Fr2AsOCl3F2 (Cm)

This crystal was derived from Fr2AsOF5 (I4mm; itself a constructed crystal) by replacing 60% of the F by Cl in an ordered pattern.

The geometry is from r2SCAN (our DFT code, 500 eV cutoff) under symmetry constraints. Single-point runs followed with the hybrid HSE06 (our DFT code). Values from PBEsol (our DFT code) follow a separate relaxation.

Computing times, on virtual CPUs of a shared AMD EPYC server
Method | k-points | One run
r2SCAN (our DFT code) | 6×6×6 | 2.7 min on 1 CPU
PBEsol (our DFT code) | 6×6×6 | 2.4 min on 1 CPU
r2SCAN+D3(BJ) (our DFT code) | 6×6×6 | 1.8 min on 1 CPU
LMBJ (VASP) | 6×6×6 | not given
HSE06 (our DFT code) | 3×3×3 | 47 s on 2 CPUs
DD-RSH-CAM (our DFT code) | 3×3×3 | 86 s on 2 CPUs
HSE06+BSE (VASP) | 5×5×5 | not given
One run is the wall time to compute the 9-atom cell from scratch, at fixed geometry with those k-points, plus any analysis of its bands, orbitals and charges, which differs between methods. One run of DD-RSH-CAM (our DFT code) leaves out the run for its permittivity. The time of a method with +BSE in its name includes its semilocal bands and screening, but not the run whose gap it borrows.

data_Fr2AsOCl3F2
_symmetry_space_group_name_H-M 'Cm'
_symmetry_Int_Tables_number 8
_cell_length_a 9.912
_cell_length_b 9.445
_cell_length_c 7.282
_cell_angle_alpha 90
_cell_angle_beta 132.74
_cell_angle_gamma 90
loop_
_atom_site_label
_atom_site_fract_x
_atom_site_fract_y
_atom_site_fract_z
O1 0.9273 0 0.84
F1 0.5992 0 0.191
Cl1 0.5147 0 0.4889
Cl2 0.2502 0.2534 0.4863
F2 0.9302 0 0.4853
As1 0.7733 0 0.5301
Fr1 0.2495 0.2511 0.9901

Band gap (eV): r2SCAN gives 2.61, HSE06 gives 3.68, PBEsol gives 2.08
Formation energy (eV/atom): r2SCAN gives −1.829, PBEsol gives −1.684
Volume per atom (Å³): r2SCAN gives 27.82, PBEsol gives 26.99
Harmonic-mean electron mass (m_e): r2SCAN gives 0.864, PBEsol gives 0.820

In r2SCAN the gap is direct; the valence edge is mainly O p and Cl p. LMBJ in the program VASP disagrees on the harmonic-mean electron mass, giving 1.742 m_e. The hybrid DD-RSH-CAM in our DFT code disagrees on the band gap, giving 6.26 eV. Excitons were added by the Bethe-Salpeter equation (HSE06+BSE, in VASP), on r2SCAN bands moved rigidly to the gap of HSE06. In tests, such excitons' binding energies lay 10 to 90% above those of published calculations. The ions are held still. In a polar crystal their screening weakens the real binding, at times severalfold if it is well under 1 eV. HSE06's gap is often 1 to 3 eV too narrow in a wide-gap crystal, and about 1 eV in a thin film, which puts the excitons too low by as much, and an index up to 15% too high. In HSE06+BSE, the lowest direct exciton's binding energy is 2.39 eV and the lowest bright exciton's energy is 2.68 eV. The binding energy counts from the smallest direct gap, and that exciton is dark or weak.

At 0 K, r2SCAN finds a vibration that is very soft or unstable. Its r2SCAN energy of mixing from Fr2AsOF5 and Fr2AsOCl5 in the I4mm structure is +14 meV/atom.